Relaxed surfaces of YSe2 (P4/nmm)

Miller indices refer to the conventional cell with roughly a = 4.0 Å, c = 8.3 Å. A slab's termination, or an adsorbate's site, needn't be the most stable one. Unless it was free, the lattice is the bulk crystal's, which may come from another functional.

A (111) slab (20 Se and 10 Y atoms), relaxed in r2SCAN:
30
Lattice="5.7537 0 0 2.8769 8.8029 0 0 0 27.407" pbc="T T F"
Se 2.877 2.475 7.899
Y 5.754 1.669 7.988
Se 4.291 7.924 8.009
Se 7.216 7.924 8.009
Se 5.754 4.474 8.692
Y 2.877 5.266 8.982
Y 2.877 0.593 10.234
Se 5.754 1.379 10.726
Se 4.314 6.828 11.155
Se 7.193 6.828 11.155
Se 2.877 3.461 11.331
Y 5.754 4.169 11.525
Y 2.877 8.652 13.163
Se 2.877 0.536 13.336
Se 4.32 5.982 13.703
Se 7.188 5.982 13.704
Se 5.754 2.625 14.071
Y 2.877 3.313 14.244
Y 5.754 7.795 15.882
Se 2.877 8.504 16.076
Se 4.314 5.137 16.252
Se 7.193 5.137 16.252
Se 2.877 1.783 16.681
Y 5.754 2.568 17.173
Y 2.877 6.699 18.425
Se 5.754 7.49 18.715
Y 2.877 1.493 19.419
Se 1.463 4.041 19.398
Se 4.291 4.041 19.398
Se 5.754 0.687 19.508

A (001) slab (8 Se and 4 Y atoms), relaxed in r2SCAN:
12
Lattice="4.0685 0 0 0 4.0685 0 0 0 29.7706" pbc="T T F"
Se 3.051 3.051 7.567
Y 1.017 1.017 8.488
Se 3.051 1.017 10.727
Se 1.017 3.051 10.727
Y 3.051 3.051 13.003
Se 1.017 1.017 13.801
Se 3.051 3.051 15.97
Y 1.017 1.017 16.768
Se 3.051 1.017 19.043
Se 1.017 3.051 19.043
Y 3.051 3.051 21.283
Se 1.017 1.017 22.204

A (113) slab (24 Se and 12 Y atoms), relaxed in r2SCAN:
36
Lattice="5.7537 0 0 2.8769 11.9876 0 0 0 27.7149" pbc="T T F"
Se 5.754 2.426 7.826
Se 1.461 5.894 8.539
Se 4.293 5.894 8.539
Y 2.877 3.249 8.561
Se 2.877 0.545 9.601
Y 2.877 8.096 9.661
Se 5.754 8.79 9.939
Y 5.754 1.192 10.221
Se 1.444 3.662 11.077
Se 4.31 3.662 11.077
Y 5.754 6.257 11.361
Se 2.877 10.45 11.431
Y 5.754 10.851 11.92
Se 2.877 6.78 12.094
Se 1.437 1.552 13.016
Se 4.317 1.552 13.016
Se 5.754 8.348 13.531
Y 2.877 4.248 13.656
Y 2.877 8.931 14.059
Se 5.754 4.831 14.184
Se 4.317 11.627 14.699
Se 7.191 11.627 14.699
Se 2.877 6.399 15.621
Y 5.754 2.328 15.795
Se 2.877 2.729 16.284
Y 5.754 6.922 16.354
Se 4.31 9.517 16.638
Se 7.197 9.517 16.638
Y 2.877 0 17.494
Se 5.754 4.389 17.775
Se 5.754 0.647 18.114
Y 2.877 5.083 18.054
Se 4.293 7.285 19.176
Se 7.215 7.285 19.176
Y 2.877 9.93 19.154
Se 5.754 10.753 19.889

A (212) slab (28 Se and 14 Y atoms), relaxed in r2SCAN with the first 16 atoms held:
42
Lattice="9.0975 0 0 1.8195 9.0805 0 0 0 27.0045" pbc="T T F"
Se 1.365 3.828 11.418
Y 3.184 1.378 11.497
Y 2.274 6.642 12.173
Se 4.094 4.193 12.252
Se 5.913 1.01 12.651
Se 5.004 7.74 12.686
Se 6.823 4.557 13.085
Y 8.643 2.108 13.164
Y 7.733 7.371 13.84
Se 9.552 4.922 13.919
Se 2.274 1.739 14.318
Se 10.462 8.469 14.353
Y 5.004 2.837 14.831
Se 3.184 5.286 14.752
Y 4.094 8.101 15.507
Se 5.913 5.651 15.586
Se 9.679 7.858 7.731
Se 8.436 2.575 8.122
Y 3.038 8.999 8.543
Se 2.49 2.628 8.557
Y 9.813 5.198 8.998
Se 4.764 2.912 9.343
Se 5.843 8.54 9.286
Se 3.243 6.288 9.45
Y 6.675 0.547 9.702
Se 7.628 3.478 10.393
Y 5.818 5.961 10.61
Se 8.62 6.986 11.028
Se 0.393 0.335 11.096
Se 5.065 0.063 15.908
Se 7.756 2.493 15.977
Y 1.46 3.518 16.394
Se 8.748 6.001 16.611
Y 9.7 8.932 17.302
Se 4.035 3.191 17.554
Se 1.435 0.939 17.719
Se 2.514 6.567 17.662
Y 6.563 4.281 18.006
Se 4.787 6.851 18.448
Y 4.24 0.48 18.461
Se 7.94 6.904 18.883
Se 6.696 1.621 19.273

A (112) slab (20 Se and 10 Y atoms), relaxed in r2SCAN:
30
Lattice="5.7537 0 0 0 10.1153 0 0 0 27.1306" pbc="T T F"
Se 1.421 8.834 7.718
Se 3.045 1.754 8.122
Y 0.096 1.264 8.273
Se 1.158 7.174 9.412
Se 0.154 3.667 9.523
Se 4.075 7.07 9.475
Y 3.036 4.157 9.982
Y 2.819 9.59 10.154
Se 5.697 0.152 10.737
Se 2.9 1.934 11.873
Se 1.49 5.381 12.165
Se 4.373 5.303 12.279
Y 0.059 2.645 12.382
Y 5.706 7.907 12.422
Se 2.849 8.574 12.903
Se 0.028 0.201 14.228
Y 2.925 0.869 14.709
Y 2.817 6.131 14.748
Se 4.257 3.473 14.852
Se 1.387 3.395 14.965
Se 5.731 6.842 15.258
Se 2.933 8.624 16.393
Y 0.058 9.301 16.977
Y 5.595 4.619 17.149
Se 2.723 5.109 17.607
Se 1.719 1.601 17.719
Se 4.556 1.706 17.655
Y 2.781 7.512 18.858
Se 5.586 7.022 19.009
Se 1.456 10.058 19.412

A (211) slab (24 Se and 12 Y atoms), relaxed in r2SCAN with the first 14 atoms held:
36
Lattice="9.0975 0 0 -3.639 8.5161 0 0 0 25.5394" pbc="T T F"
Se 3.184 4.851 10.78
Se 5.913 7.164 11.205
Se 7.733 1.847 11.437
Y 5.913 4.264 11.839
Y -0.455 8.139 11.923
Se 1.365 2.041 12.325
Se -0.455 5.24 12.557
Se 2.274 7.552 12.982
Se 4.094 2.235 13.214
Y 2.274 4.653 13.617
Y 8.643 0.012 13.7
Se 6.823 2.43 14.103
Se 5.004 5.629 14.334
Se -1.365 7.941 14.76
Se 4.184 6.466 7.601
Se 5.639 1.205 8.096
Se -0.415 1.496 8.414
Y 4.319 3.813 8.467
Se 2.025 1.678 8.617
Y -2.424 7.351 8.608
Se 6.882 4.534 9.092
Se 0.354 6.758 9.45
Y 3.056 7.729 9.996
Y 0.378 3.843 10.151
Se 4.824 1.639 10.329
Se 0.635 2.637 15.21
Y 5.08 0.433 15.388
Y -1.237 5.064 15.544
Se 1.466 6.034 16.089
Se 4.035 8.258 16.448
Se 3.433 2.598 16.923
Y 4.244 5.441 16.932
Y 1.139 0.463 17.073
Se 5.874 2.781 17.125
Se -0.18 3.071 17.443
Se -2.365 6.326 17.939
